Relaxed structures from a DFT study of interstitial Ru in YAl3N4 (Cm)

They can include metastable forms and reference structures, such as a clean host or a free molecule. Learned potentials proposed many of the starting structures, and made any amorphous part.

A periodic cell (Al27N36RuY9, charge +2), relaxed in r2SCAN:
73
Lattice="0 -9.8123 0 9.1326 0 5.0285 -8.6343 -4.9061 5.0669" pbc="T T T"
N 0.155 -1.636 1.315
N 0.22 -8.162 1.381
N 0.219 -4.923 1.381
Al 2.062 -8.363 2.007
Al 2.061 -4.718 2.009
Al 1.859 -1.635 2.07
Al -1.395 -8.244 2.431
Al -1.395 -4.842 2.43
Al -1.344 -1.637 2.428
Ru 0.734 -6.542 2.558
N -1.224 -9.827 3.418
N 4.681 -8.195 3.394
N 4.68 -4.892 3.395
N -1.224 -3.259 3.418
N -1.137 -6.543 3.453
N 4.736 -1.637 3.452
N -4.627 -6.541 3.92
N 1.279 -1.634 3.936
N -4.642 -9.815 3.958
N 1.248 -8.151 3.993
N 1.249 -4.93 3.991
N -4.641 -3.265 3.958
Al -5.539 -11.447 4.432
Al -5.503 -8.168 4.435
Al 6.299 -8.181 4.439
Al -5.503 -4.915 4.436
Al 6.298 -4.901 4.439
Al 0.37 -9.827 4.466
Al 0.37 -3.255 4.465
Al 6.328 -1.635 4.486
Al 0.394 -6.542 4.84
Y -2.716 -9.808 5.046
Y 3.212 -8.182 5.034
Y -2.703 -6.544 5.01
Y 3.212 -4.9 5.035
Y -2.715 -3.28 5.046
Y 3.211 -1.636 5.034
Y -8.63 -14.687 5.066
Y -8.63 -8.209 5.065
N -2.579 -11.45 6.377
N 3.353 -9.811 6.383
N -2.541 -8.154 6.379
N 3.337 -6.542 6.374
N -2.54 -4.934 6.379
N 3.353 -3.272 6.383
N -5.823 -11.448 6.514
N 0.095 -9.812 6.503
N 6.028 -8.174 6.486
N -5.732 -8.088 6.483
N -5.732 -4.995 6.483
N 6.027 -4.909 6.486
N 0.095 -3.271 6.503
N 6.026 -1.635 6.495
N 0.104 -6.542 6.676
Al -0.875 -11.448 7.107
Al 5.053 -9.826 7.122
Al 5.05 -6.541 7.099
Al 5.054 -3.256 7.122
Al -0.872 -8.199 7.176
Al -0.872 -4.885 7.176
Al -4.019 -11.449 7.517
Al 1.868 -9.809 7.481
Al -3.984 -8.138 7.516
Al -3.985 -4.949 7.515
Al 1.868 -3.276 7.481
Al 1.909 -6.543 7.553
N 1.977 -11.449 8.459
N 1.998 -8.188 8.496
N 1.998 -4.899 8.496
N -1.433 -14.703 9.026
N -1.484 -11.447 8.974
N -1.434 -8.191 9.026
Y 0.445 -11.449 9.995

A periodic cell (Al27N36RuY9, charge +4), relaxed in r2SCAN:
73
Lattice="0 -9.8123 0 9.1326 0 5.0285 -8.6343 -4.9061 5.0669" pbc="T T T"
Y 0.097 -3.241 0.095
N -0.553 -8.393 1.089
N 0.056 -4.902 1.379
N 0.129 -1.487 1.441
Al 1.782 -4.902 2.104
Al 1.865 -1.753 2.12
Al 0.649 -9.255 2.265
Al -1.378 -11.435 2.528
Al -1.378 -4.903 2.534
Al -1.612 -8.114 2.609
N 4.549 -8.137 2.912
N -1.102 -9.763 3.482
N -1.268 -6.537 3.508
N 4.896 -4.896 3.547
N -1.279 -3.248 3.493
N 4.785 -1.643 3.477
N 1.193 -8.305 3.841
N -4.637 -9.768 3.921
N 1.281 -4.942 3.936
N 1.301 -11.425 3.957
N -4.718 -6.493 3.968
N 7.312 -3.203 4.042
N 6.921 -9.768 4.087
N 7.177 -6.576 4.056
N -4.874 -13.067 4.312
Al -5.616 -11.308 4.287
Al 0.395 -6.613 4.4
Al -5.715 -4.965 4.378
Al 0.399 -3.269 4.417
Al -5.527 -8.159 4.464
Al 0.408 -9.851 4.703
Al 6.439 -4.805 4.678
Al 6.299 -1.722 4.653
Y 3.234 -8.167 4.785
Y 3.243 -4.862 5.021
Y -2.708 -9.845 5.087
Al 6.887 -8.175 5.1
Y -2.797 -6.518 5.109
Y 3.234 -1.642 5.06
Y -2.748 -13.054 5.182
Y -8.41 -11.505 5.186
N -6.134 -11.288 6.129
N 3.362 -6.587 6.23
N -6.395 -14.674 6.258
N 3.337 -9.72 6.265
N -2.206 -11.419 6.416
N -2.538 -8.195 6.416
N 0.201 -6.629 6.433
N -2.258 -4.915 6.378
N 0.299 -3.257 6.4
N 3.496 -3.257 6.464
Ru -5.407 -13.002 6.55
N 6.022 -11.422 6.61
N 0.17 -9.749 6.576
N -5.819 -8.2 6.554
N 6.035 -4.894 6.606
N 5.883 -8.124 6.685
Al -0.507 -4.918 6.794
Al -0.521 -11.453 7.148
Al 4.979 -9.761 7.122
Al 5.166 -3.265 7.129
Al -0.834 -8.158 7.175
Al 4.963 -6.502 7.152
Al 1.895 -9.713 7.438
Al 1.919 -6.618 7.367
Al 1.943 -3.254 7.426
Al -3.975 -8.205 7.566
Al -3.14 -4.908 7.941
Al -3.074 -11.418 7.98
N 1.886 -11.397 8.318
N 1.92 -4.93 8.27
N 1.999 -8.146 8.494
Y 0.388 -5.134 9.789

A periodic cell (Al27N36RuY9, charge +4, atomic moments summing to 1.8 μB), relaxed in r2SCAN:
73
Lattice="0 -9.8123 0 9.1326 0 5.0285 -8.6343 -4.9061 5.0669" pbc="T T T"
Y 0.098 -3.22 0.111
N -0.551 -8.409 1.061
N 0.07 -4.898 1.364
N 0.159 -1.427 1.454
Ru 2.959 -8.048 1.854
Al 1.771 -4.862 2.11
Al 1.89 -1.748 2.145
Al 0.546 -9.345 2.293
Al -1.394 -11.442 2.511
Al -1.385 -4.891 2.516
Al -1.622 -8.098 2.57
N 4.581 -8.145 3.075
N 4.805 -1.644 3.449
N -1.096 -9.754 3.468
N -1.262 -6.534 3.482
N 4.91 -4.89 3.524
N -1.251 -3.242 3.484
N 1.191 -8.309 3.824
N 1.27 -4.943 3.931
N -4.701 -13.065 3.964
N 1.3 -11.428 3.971
N -4.641 -9.791 3.955
N 6.993 -9.776 3.985
N 7.188 -6.584 4.031
N -4.702 -6.498 3.973
N 7.328 -3.211 4.039
Al -5.557 -11.403 4.261
Al -5.61 -4.887 4.335
Al 0.382 -6.597 4.408
Al 0.396 -3.277 4.449
Al -5.521 -8.161 4.469
Al 6.318 -1.72 4.618
Al 0.421 -9.868 4.722
Al 6.437 -4.806 4.666
Y 3.23 -8.164 4.89
Y 3.253 -11.427 5.027
Y 3.244 -4.886 4.978
Y -2.774 -13.042 5.128
Y -2.694 -9.835 5.086
Al 6.866 -8.195 5.056
Y -2.782 -6.533 5.099
Y -8.444 -11.492 5.158
N -6.117 -11.336 6.185
N -6.281 -14.654 6.312
N 3.328 -9.745 6.318
N 3.357 -6.559 6.27
N -2.327 -4.899 6.341
N 3.443 -3.258 6.335
N -2.252 -11.425 6.403
N -2.515 -8.197 6.414
N 0.259 -3.268 6.435
N 0.184 -6.602 6.46
N 6.021 -11.417 6.569
N 0.172 -9.768 6.591
N -5.818 -8.195 6.56
N 6.031 -4.888 6.581
N 5.869 -8.137 6.662
Al -0.601 -4.908 6.865
Al -0.572 -11.468 7.141
Al 4.98 -9.782 7.137
Al 4.973 -6.49 7.148
Al 5.084 -3.267 7.15
Al -0.82 -8.161 7.186
Al 1.921 -6.59 7.398
Al 1.951 -3.256 7.395
Al 1.898 -9.739 7.482
Al -3.949 -8.206 7.561
Al -3.168 -4.894 7.925
Al -3.092 -11.432 7.983
N 1.983 -4.902 8.303
N 1.925 -11.428 8.359
N 1.992 -8.143 8.514
Y 0.425 -5.124 9.753

A periodic cell (Al27N36RuY9), relaxed in r2SCAN:
73
Lattice="0 -9.8123 0 9.1326 0 5.0285 -8.6343 -4.9061 5.0669" pbc="T T T"
N 0.002 -4.869 1.344
N -0.043 -8.262 1.374
N 0.14 -1.613 1.424
N 2.835 -9.809 1.57
Al 1.735 -4.855 2.055
Al 1.836 -1.666 2.171
Al 1.431 -8.516 2.384
Al -1.459 -8.209 2.537
Al -1.404 -4.901 2.512
Al -1.384 -1.645 2.513
N 4.912 -8.247 3.467
N -1.267 -6.548 3.467
N 4.946 -4.843 3.533
N -1.289 -3.277 3.505
N 4.755 -1.66 3.462
N -1.346 -9.852 3.551
N -4.656 -9.744 3.81
N -4.661 -6.51 3.932
N 1.22 -4.933 3.929
N -4.656 -3.228 3.866
N 1.226 -11.468 4.024
N 7.218 -6.554 3.992
Al -5.568 -11.367 4.176
N 1.032 -8.281 4.157
Al -5.528 -8.159 4.418
Al -5.513 -4.863 4.411
Al 0.318 -6.554 4.522
Al 0.344 -3.309 4.501
Al 6.354 -1.648 4.498
Al 0.248 -9.894 4.637
Al 6.435 -8.259 4.601
Al 6.467 -4.811 4.636
Y 3.163 -8.13 4.834
Y 3.232 -4.932 4.892
Y 3.205 -11.443 5.034
Y -8.596 -4.953 5.049
Y -2.794 -13.069 5.143
Y -8.45 -11.467 5.136
Y -2.877 -9.892 5.138
Y -8.561 -8.138 5.086
Y -2.753 -6.578 5.055
N -6.123 -11.025 5.935
N 3.358 -9.727 6.262
N 3.345 -6.548 6.287
N 3.378 -3.331 6.293
N -2.237 -11.461 6.414
N -2.546 -8.213 6.404
N -2.512 -4.958 6.39
N 6.017 -8.161 6.516
N 0.107 -6.547 6.536
N 6.026 -4.902 6.542
N 0.171 -3.354 6.508
N 6.016 -1.626 6.478
N 0.145 -9.793 6.582
N -5.822 -8.151 6.577
Ru -5.238 -12.409 6.876
Al 5.048 -9.762 7.041
Al 5.026 -6.531 7.088
Al -0.824 -4.935 7.14
Al 5.064 -3.28 7.077
Al -0.58 -11.479 7.176
Al -0.84 -8.188 7.159
Al 1.898 -9.743 7.409
Al 1.893 -6.543 7.439
Al 1.904 -3.33 7.406
Al -3.985 -8.185 7.557
Al -3.922 -4.955 7.558
Al -3.182 -11.42 7.948
N 1.911 -11.45 8.265
N 2.009 -8.153 8.452
N 2.019 -4.912 8.456
N -1.333 -8.129 9.049
N -1.375 -4.947 9.032

A periodic cell (Al27N36RuY9, atomic moments summing to 1.8 μB), relaxed in r2SCAN:
73
Lattice="0 -9.8123 0 9.1326 0 5.0285 -8.6343 -4.9061 5.0669" pbc="T T T"
N -0.03 -4.854 1.332
N 0.009 -8.278 1.354
N 0.107 -1.646 1.423
Ru 3.577 -7.224 1.983
Al 1.715 -4.858 2.041
Al 1.813 -1.702 2.147
Al 1.581 -8.489 2.25
Al -1.414 -8.222 2.516
Al -1.402 -4.906 2.53
Al -1.397 -1.669 2.509
N 4.887 -8.159 3.444
N -1.333 -9.856 3.528
N -1.249 -6.571 3.455
N -1.3 -3.288 3.528
N 4.733 -1.609 3.458
N 5.001 -4.714 3.611
N -4.679 -9.815 3.85
N -4.648 -6.552 3.944
N 1.212 -4.938 3.912
N -4.709 -3.273 3.897
N 7.206 -6.509 4.011
N 1.229 -1.674 4.01
N 1.109 -8.283 4.059
Al -5.627 -11.425 4.212
Al -5.521 -8.192 4.425
Al 0.342 -6.574 4.487
Al -5.544 -4.925 4.454
Al 0.343 -3.32 4.5
Al 6.346 -1.618 4.488
Al 0.284 -9.884 4.575
Al 6.42 -8.239 4.598
Al 6.494 -4.731 4.712
Y 3.172 -8.173 4.892
Y 3.233 -4.973 4.863
Y 3.193 -1.675 5.045
Y -2.817 -13.021 5.139
Y -8.498 -11.469 5.133
Y -2.853 -9.862 5.13
Y -8.527 -8.137 5.07
Y -2.728 -6.55 5.05
N -6.285 -11.145 5.965
N 3.373 -9.778 6.281
N 3.35 -6.567 6.291
N 3.36 -3.38 6.294
N -2.215 -11.417 6.429
N -2.548 -8.183 6.406
N -2.556 -4.91 6.385
N 0.162 -9.766 6.54
N 6.018 -8.185 6.52
N 0.096 -6.542 6.508
N 0.162 -3.36 6.498
N 5.997 -1.654 6.488
N -5.828 -8.187 6.571
N -5.864 -5.017 6.556
N 6.024 -4.907 6.588
Al -0.532 -11.465 7.15
Al 5.053 -9.805 7.069
Al 5.029 -6.551 7.106
Al -0.853 -4.918 7.129
Al 5.029 -3.31 7.108
Al -0.835 -8.169 7.152
Al 1.901 -9.762 7.406
Al 1.885 -6.555 7.432
Al 1.89 -3.371 7.405
Al -4.006 -4.933 7.517
Al -3.988 -8.144 7.558
Al -3.062 -11.257 8.019
N 1.86 -11.475 8.248
N 2.03 -8.174 8.431
N 2.001 -4.95 8.459
N -1.397 -4.909 9.021
N -1.298 -8.075 9.053
Y 0.516 -4.987 10.078

A periodic cell (Al27N36RuY9, charge -2), relaxed in r2SCAN:
73
Lattice="0 -9.8123 0 9.1326 0 5.0285 -8.6343 -4.9061 5.0669" pbc="T T T"
N 0.046 -8.235 1.446
N 0.2 -5.011 1.364
N 0.177 -1.623 1.368
N 2.835 -3.298 1.593
Al 1.821 -4.992 2.264
Al 1.799 -1.641 2.274
N 2.779 -9.806 2.37
Al 1.598 -8.273 2.444
N 2.773 -6.681 2.394
Al -1.334 -4.936 2.453
Al -1.347 -1.625 2.47
Al 4.692 -9.777 2.592
Al -1.398 -8.188 2.555
N -1.272 -3.291 3.411
N -1.351 -9.86 3.54
N -1.306 -6.516 3.508
N 4.914 -4.917 3.45
N 4.91 -1.673 3.462
N 5.015 -8.202 3.599
N -4.554 -3.186 3.604
N -4.636 -9.646 3.706
N -4.653 -6.477 3.82
Al -5.47 -11.323 3.853
Al -5.48 -4.78 3.973
N 1.135 -11.49 4.085
N 1.176 -4.892 4.077
N 1.002 -8.203 4.206
Al -5.524 -8.104 4.284
Al 6.497 -4.934 4.466
Al 0.295 -3.289 4.527
Al 6.484 -1.621 4.47
Al 0.238 -9.856 4.61
Al 6.57 -8.165 4.568
Al 0.275 -6.521 4.584
Y 3.178 -8.12 4.78
Y 3.219 -11.352 4.862
Y 3.25 -4.929 4.883
Y -2.781 -13.076 5.109
Y -8.249 -11.556 5.071
Y -2.911 -9.9 5.114
Y -8.523 -8.219 5.115
Y -2.819 -6.512 5.096
Y -8.344 -4.891 5.065
Ru -5.354 -12.758 5.687
N 3.409 -3.237 6.149
N 3.377 -9.707 6.211
N 3.38 -6.565 6.257
N -2.554 -8.204 6.354
N 6.089 -4.906 6.417
N 6.091 -1.58 6.414
N -2.438 -11.467 6.49
N 6.11 -8.129 6.499
N 0.057 -6.536 6.54
N -2.515 -4.916 6.463
N 0.071 -3.28 6.487
N 0.069 -9.785 6.55
Al 5.105 -9.699 6.941
Al 5.148 -3.234 6.881
Al 5.097 -6.543 6.997
Al -0.861 -8.177 7.138
Al -0.754 -11.444 7.209
Al -0.811 -4.892 7.187
Al 1.864 -3.236 7.225
Al 1.852 -9.711 7.302
Al 1.853 -6.537 7.336
Al -3.942 -8.191 7.573
Al -3.893 -11.538 7.655
N 1.967 -11.384 8.111
N 1.984 -4.865 8.186
N 1.972 -8.123 8.403
N -1.289 -8.179 9.025
N -1.152 -11.443 9.105
N -1.192 -4.912 9.084

A periodic cell (Al27N36RuY9, charge -4), relaxed in r2SCAN:
73
Lattice="0 -9.8123 0 9.1326 0 5.0285 -8.6343 -4.9061 5.0669" pbc="T T T"
N 0.229 -4.992 1.388
N 0.176 -1.68 1.403
N 0.045 -8.266 1.45
N 2.795 -6.666 2.427
Al 1.767 -4.961 2.429
Al 1.768 -1.733 2.39
N 2.791 -9.867 2.497
Al 1.603 -8.318 2.456
Al -1.436 -8.199 2.538
Al -1.325 -4.936 2.475
Al -1.344 -1.639 2.504
Al 4.725 -9.81 2.641
N 2.826 -3.348 2.669
Al 4.736 -3.295 2.683
N -1.304 -3.305 3.442
N -4.628 -9.651 3.545
N -1.388 -6.548 3.517
N 5.052 -4.969 3.536
N 5.039 -1.638 3.543
N -1.433 -9.843 3.555
N 5.066 -8.209 3.576
N -4.596 -6.374 3.585
N -4.563 -3.143 3.586
Al -5.486 -11.285 3.753
Al -5.483 -4.757 3.875
Al -5.539 -8.015 4.011
N 0.997 -11.453 4.169
N 0.969 -8.211 4.208
N 1.031 -4.968 4.185
Al 6.631 -8.173 4.542
Al 6.615 -4.929 4.506
Al 6.594 -1.625 4.514
Al 0.153 -9.843 4.629
Al 0.18 -6.565 4.615
Al 0.242 -3.301 4.569
Y 3.185 -8.124 4.73
Y 3.185 -1.602 4.745
Y 3.222 -4.845 4.764
Y -2.813 -13.084 5.102
Y -8.173 -11.562 5.095
Y -3.047 -9.855 5.122
Y -8.302 -8.227 5.073
Y -2.964 -6.557 5.098
Y -8.244 -4.936 5.089
Ru -5.387 -12.661 5.67
N 3.384 -9.759 6.096
N 3.386 -6.512 6.122
N 3.419 -3.233 6.147
N -2.587 -8.208 6.422
N 6.116 -8.127 6.421
N -2.551 -4.939 6.435
N 6.161 -4.871 6.4
N 6.147 -1.59 6.414
N -2.467 -11.451 6.451
N 0.013 -9.787 6.541
N -0.004 -6.537 6.534
N 0.022 -3.281 6.509
Al 5.116 -9.73 6.827
Al 5.122 -6.481 6.85
Al 5.169 -3.221 6.853
Al -0.773 -11.433 7.197
Al 1.834 -9.718 7.174
Al -0.86 -8.175 7.166
Al 1.835 -6.502 7.193
Al -0.835 -4.909 7.18
Al 1.84 -3.224 7.193
Al -3.839 -11.519 7.706
N 1.938 -11.362 8.064
N 1.942 -8.108 8.123
N 1.965 -4.857 8.125
N -1.084 -11.46 9.101
N -1.169 -8.176 9.06
N -1.112 -4.908 9.089

A periodic cell (Al27N36RuY9, charge -3, atomic moments summing to 0.5 μB), relaxed in r2SCAN:
73
Lattice="0 -9.8123 0 9.1326 0 5.0285 -8.6343 -4.9061 5.0669" pbc="T T T"
N 0.229 -4.992 1.377
N 0.201 -1.679 1.385
N 0.05 -8.261 1.455
N 2.793 -6.672 2.423
Al 1.767 -4.972 2.413
Al 1.754 -1.717 2.415
N 2.787 -9.874 2.476
Al 1.609 -8.318 2.457
Al -1.425 -8.197 2.54
Al -1.317 -4.933 2.471
N 2.815 -3.343 2.513
Al -1.33 -1.641 2.492
Al 4.718 -9.81 2.636
Al 4.79 -6.617 2.637
Al 4.723 -3.297 2.667
N -1.291 -3.301 3.436
N -1.409 -9.849 3.544
N -1.367 -6.542 3.51
N 5.036 -4.964 3.53
N 5.025 -1.647 3.535
N -4.618 -9.647 3.572
N 5.054 -8.212 3.583
N -4.556 -3.139 3.586
N -4.618 -6.394 3.651
Al -5.489 -11.289 3.761
Al -5.517 -8.043 3.875
Al -5.487 -4.737 3.893
N 1.018 -11.46 4.18
N 0.984 -8.212 4.215
N 1.054 -4.959 4.178
Al 6.617 -8.169 4.548
Al 6.596 -4.936 4.508
Al 6.577 -1.623 4.511
Al 0.169 -9.844 4.628
Al 0.199 -6.561 4.609
Al 0.247 -3.303 4.575
Y 3.191 -8.116 4.748
Y 3.228 -4.857 4.779
Y 3.2 -1.587 4.77
Y -2.805 -13.084 5.101
Y -8.186 -11.566 5.093
Y -2.998 -9.879 5.118
Y -8.341 -8.235 5.063
Y -2.91 -6.542 5.097
Y -8.276 -4.919 5.085
Ru -5.385 -12.654 5.67
N 3.388 -9.752 6.124
N 3.416 -3.235 6.147
N 3.388 -6.508 6.158
N -2.606 -8.211 6.406
N 6.112 -8.121 6.441
N -2.551 -4.933 6.441
N 6.151 -4.876 6.414
N 6.145 -1.587 6.416
N -2.463 -11.462 6.462
N 0.005 -9.785 6.542
N -0.012 -6.538 6.534
N 0.026 -3.284 6.513
Al 5.133 -9.733 6.836
Al 5.127 -6.476 6.879
Al 5.17 -3.22 6.855
Al -0.773 -11.44 7.206
Al 1.816 -9.727 7.176
Al -0.879 -8.177 7.162
Al 1.816 -6.488 7.203
Al -0.841 -4.902 7.186
Al 1.839 -3.224 7.197
N 1.936 -11.361 8.068
N 1.933 -8.107 8.144
N 1.965 -4.857 8.145
N -1.095 -11.459 9.107
N -1.186 -8.18 9.063
N -1.131 -4.906 9.092

A periodic cell (Al27N36RuY9, charge -1, atomic moments summing to 1 μB), relaxed in r2SCAN:
73
Lattice="0 -9.8123 0 9.1326 0 5.0285 -8.6343 -4.9061 5.0669" pbc="T T T"
N 0.069 -8.252 1.43
N 0.206 -5.013 1.368
N 0.179 -1.641 1.372
N 2.837 -3.31 1.575
Al 1.842 -4.978 2.244
N 2.789 -9.847 2.329
N 2.782 -6.704 2.277
Al 1.806 -1.664 2.267
Al 1.624 -8.326 2.426
Al -1.377 -8.193 2.544
Al -1.324 -4.946 2.452
Al -1.334 -1.628 2.475
Al 4.68 -9.803 2.606
N -1.259 -3.302 3.412
N -1.338 -9.859 3.536
N -1.286 -6.526 3.497
N 4.888 -4.918 3.467
N 4.895 -1.688 3.479
N 4.994 -8.202 3.587
N -4.62 -9.62 3.705
N -4.56 -3.196 3.663
Al -5.47 -11.265 3.776
N -4.645 -6.474 3.842
Al -5.479 -4.806 3.95
N 1.145 -11.502 4.084
N 1.212 -4.907 4.065
N 1.032 -8.212 4.188
Al -5.53 -8.097 4.307
Al 6.484 -4.926 4.476
Al 0.32 -3.303 4.516
Al 6.468 -1.635 4.479
Al 0.251 -9.86 4.602
Al 6.551 -8.166 4.561
Al 0.295 -6.532 4.57
Y 3.184 -8.113 4.806
Y 3.214 -11.354 4.886
Y 3.257 -4.9 4.934
Y -2.711 -13.067 5.115
Y -8.292 -11.548 5.07
Y -2.899 -9.89 5.108
Y -8.53 -8.23 5.115
Y -2.794 -6.521 5.089
Y -8.392 -4.918 5.061
Ru -5.387 -12.643 5.629
N 3.379 -9.703 6.229
N 3.413 -3.217 6.219
N 3.379 -6.555 6.28
N -2.562 -8.206 6.363
N 6.087 -4.901 6.433
N 6.093 -1.579 6.435
N -2.443 -11.46 6.488
N 0.063 -9.779 6.543
N 6.118 -8.121 6.492
N 0.049 -6.535 6.533
N -2.548 -4.91 6.452
N 0.05 -3.288 6.479
Al 5.121 -9.683 6.939
Al 5.166 -3.232 6.909
Al 5.104 -6.543 7.008
Al -0.869 -8.178 7.142
Al -0.754 -11.433 7.208
Al -0.836 -4.903 7.184
Al 1.833 -3.231 7.241
Al 1.833 -9.693 7.302
Al 1.839 -6.535 7.345
Al -3.958 -8.194 7.569
Al -3.854 -11.518 7.682
N 1.944 -11.371 8.117
N 1.975 -4.855 8.212
N 1.97 -8.115 8.409
N -1.299 -8.183 9.029
N -1.18 -11.44 9.098
N -1.227 -4.919 9.075

A periodic cell (Al27N36RuY9, charge +1, atomic moments summing to 0.8 μB), relaxed in r2SCAN:
73
Lattice="0 -9.8123 0 9.1326 0 5.0285 -8.6343 -4.9061 5.0669" pbc="T T T"
Y 0 -9.751 0.037
Y 0.001 -3.334 0.035
N 0.154 -1.637 1.31
N 0.316 -8.118 1.447
N 0.316 -4.964 1.448
Al 2.224 -8.17 1.701
Al 2.226 -4.914 1.698
Al 1.855 -1.636 2.074
Al -1.36 -1.637 2.427
Al -1.345 -8.213 2.485
Al -1.346 -4.871 2.486
Ru 0.852 -6.539 2.808
N -1.24 -9.841 3.421
N 4.695 -8.176 3.375
N 4.695 -4.912 3.376
N -1.24 -3.244 3.423
N 4.726 -1.638 3.421
N -1.239 -6.544 3.484
N -4.609 -9.774 3.841
N -4.609 -3.306 3.84
N -4.661 -6.539 3.859
N 7.18 -9.781 4.005
N 7.186 -6.541 3.961
N 7.18 -3.302 4.005
N 1.265 -1.635 3.955
Al -5.444 -11.447 4.236
Al -5.503 -8.165 4.361
N 0.974 -8.09 4.378
N 0.969 -4.993 4.384
Al -5.503 -4.916 4.362
Al 0.323 -9.824 4.544
Al 6.29 -8.164 4.472
Al 6.29 -4.918 4.473
Al 0.322 -3.258 4.545
Al 6.321 -1.635 4.482
Y 3.084 -8.136 4.922
Y 3.081 -4.946 4.919
Y -2.744 -13.083 5.041
Y -2.743 -9.817 5.041
Y -2.804 -6.544 5.038
Y 3.213 -1.636 5.025
Al 0.205 -6.543 5.055
N -5.494 -11.45 6.179
N 3.34 -9.755 6.314
N 3.316 -6.54 6.338
N 3.34 -3.33 6.313
N -2.479 -11.45 6.367
N -2.532 -8.171 6.378
N -5.707 -8.119 6.434
N -5.709 -4.964 6.435
N -2.532 -4.917 6.378
N 6.072 -8.159 6.472
N 6.072 -4.923 6.474
N 6.005 -1.635 6.458
N 0.086 -13.062 6.583
N 0.086 -9.834 6.581
N 0.026 -6.542 6.884
Al 5.066 -9.772 7.036
Al 5.049 -6.54 7.044
Al 5.065 -3.309 7.035
Al -0.836 -11.448 7.164
Al -0.892 -8.221 7.235
Al -0.891 -4.863 7.235
Al -3.926 -11.45 7.48
Al 1.866 -9.794 7.452
Al -3.978 -8.159 7.512
Al -3.979 -4.929 7.512
Al 1.866 -3.292 7.452
Al 1.889 -6.543 7.557
N 2.005 -11.448 8.422
N 1.979 -8.198 8.507
N 1.978 -4.888 8.508
Y 0.507 -11.448 10.034

A periodic cell (Al27N36RuY9, charge +3, atomic moments summing to 0.9 μB), relaxed in r2SCAN:
73
Lattice="0 -9.8123 0 9.1326 0 5.0285 -8.6343 -4.9061 5.0669" pbc="T T T"
Y 0.004 -9.771 0.013
Y 0.005 -3.311 0.014
N 0.157 -1.635 1.311
N 0.206 -8.114 1.397
N 0.207 -4.97 1.396
Al 2.099 -8.355 2.007
Al 2.099 -4.727 2.01
Al 1.862 -1.635 2.068
Al -1.425 -8.256 2.427
Al -1.425 -4.829 2.427
Al -1.344 -1.637 2.426
Ru 0.73 -6.542 2.577
N -1.213 -9.822 3.415
N 4.675 -8.198 3.394
N -1.126 -6.543 3.431
N 4.675 -4.889 3.392
N -1.213 -3.263 3.415
N 4.741 -1.637 3.452
N -4.627 -6.541 3.925
N 1.284 -1.634 3.931
N -4.643 -9.815 3.959
N 1.254 -8.118 3.974
N 1.254 -4.962 3.975
N -4.643 -3.267 3.959
Al -5.532 -11.447 4.405
Al -5.506 -8.168 4.434
Al 6.295 -8.184 4.437
Al -5.505 -4.915 4.434
Al 6.296 -4.899 4.436
Al 0.372 -9.833 4.47
Al 0.372 -3.25 4.469
Al 6.332 -1.635 4.489
Al 0.408 -6.539 4.873
Y -2.715 -9.805 5.044
Y 3.219 -8.186 5.045
Y -2.7 -6.543 5.009
Y 3.222 -4.899 5.045
Y -2.715 -3.282 5.043
Y 3.217 -1.636 5.034
N -2.582 -11.45 6.369
N 3.352 -9.811 6.383
N -2.54 -8.15 6.377
N 3.327 -6.543 6.382
N -2.54 -4.936 6.377
N 3.352 -3.274 6.382
N -5.844 -11.448 6.539
N 0.097 -9.807 6.492
N 6.017 -8.174 6.484
N -5.74 -8.09 6.479
N -5.74 -4.993 6.479
N 6.016 -4.909 6.483
N 0.097 -3.276 6.492
N 6.028 -1.635 6.5
N 0.097 -6.542 6.684
Al -0.877 -11.448 7.09
Al 5.049 -9.831 7.122
Al 5.04 -6.542 7.103
Al 5.049 -3.251 7.122
Al -0.875 -8.2 7.182
Al -0.875 -4.883 7.182
Al -3.997 -11.449 7.531
Al 1.867 -9.804 7.474
Al -3.98 -8.133 7.516
Al -3.98 -4.953 7.516
Al 1.867 -3.282 7.474
Al 1.905 -6.543 7.567
N 1.983 -11.45 8.442
N 1.987 -8.191 8.505
N 1.988 -4.896 8.505
N -1.426 -14.7 9.033
N -1.488 -11.447 8.964
N -1.425 -8.195 9.033
Y 0.45 -11.448 9.949

A periodic cell (Al27N36RuY9, charge +5, atomic moments summing to 0.9 μB), relaxed in r2SCAN:
73
Lattice="0 -9.8123 0 9.1326 0 5.0285 -8.6343 -4.9061 5.0669" pbc="T T T"
Y 0.165 -6.571 0.098
Y 0.101 -3.216 0.088
N -0.567 -8.382 1.07
N 2.235 -9.747 1.24
N 0.068 -4.873 1.37
N 0.148 -1.451 1.43
Al 1.762 -4.843 2.127
Al 1.88 -1.738 2.135
Al 0.608 -9.285 2.261
Al -1.352 -11.424 2.517
Al -1.356 -4.901 2.529
Al -1.614 -8.101 2.597
N 4.525 -8.148 2.85
N -1.069 -9.745 3.467
N -1.249 -6.533 3.495
N 4.875 -4.898 3.541
N -1.279 -3.237 3.479
N 4.763 -1.642 3.464
N 1.242 -8.298 3.817
N 1.276 -4.926 3.946
N 1.304 -11.426 3.962
N -4.631 -9.807 3.956
N 7.152 -6.585 4.035
N -4.714 -6.496 3.979
N 7.312 -3.197 4.029
N 6.881 -9.751 4.076
Al -5.633 -11.328 4.315
Al 0.416 -6.619 4.387
Al -5.734 -4.994 4.427
Al 0.399 -3.257 4.417
Al -5.518 -8.171 4.477
N -4.957 -13.086 4.599
Al 6.444 -4.811 4.637
Al 6.296 -1.705 4.612
Al 0.442 -9.842 4.703
Y 3.277 -8.188 4.81
Y 3.234 -4.86 5.038
Y -2.67 -9.835 5.074
Al 6.862 -8.178 5.102
Y -2.778 -6.532 5.095
Y 3.23 -1.666 5.074
Y -2.756 -13.048 5.154
N -6.221 -11.301 6.197
N 3.364 -6.593 6.229
N 3.338 -9.746 6.279
N -2.215 -11.431 6.401
N -2.537 -8.197 6.416
N 0.212 -6.634 6.425
N -2.251 -4.906 6.35
N 0.322 -3.258 6.4
N 3.542 -3.266 6.523
Ru -5.505 -12.936 6.626
N 6.059 -11.406 6.577
N 0.173 -9.76 6.575
N -5.821 -8.192 6.554
N 6.072 -4.919 6.569
N 5.867 -8.133 6.699
Al -0.496 -4.922 6.746
Al 5.274 -3.268 6.939
Al -0.528 -11.467 7.127
Al 4.978 -9.779 7.138
Al -0.829 -8.159 7.168
Al 4.959 -6.504 7.159
Al 1.926 -6.63 7.374
Al 1.958 -3.27 7.449
Al 1.897 -9.728 7.45
Al -3.986 -8.206 7.552
Al -3.148 -4.923 7.904
Al -3.087 -11.407 7.962
N 1.9 -11.416 8.343
N 1.933 -4.946 8.288
N 2.014 -8.162 8.498
Y 0.354 -5.113 9.763
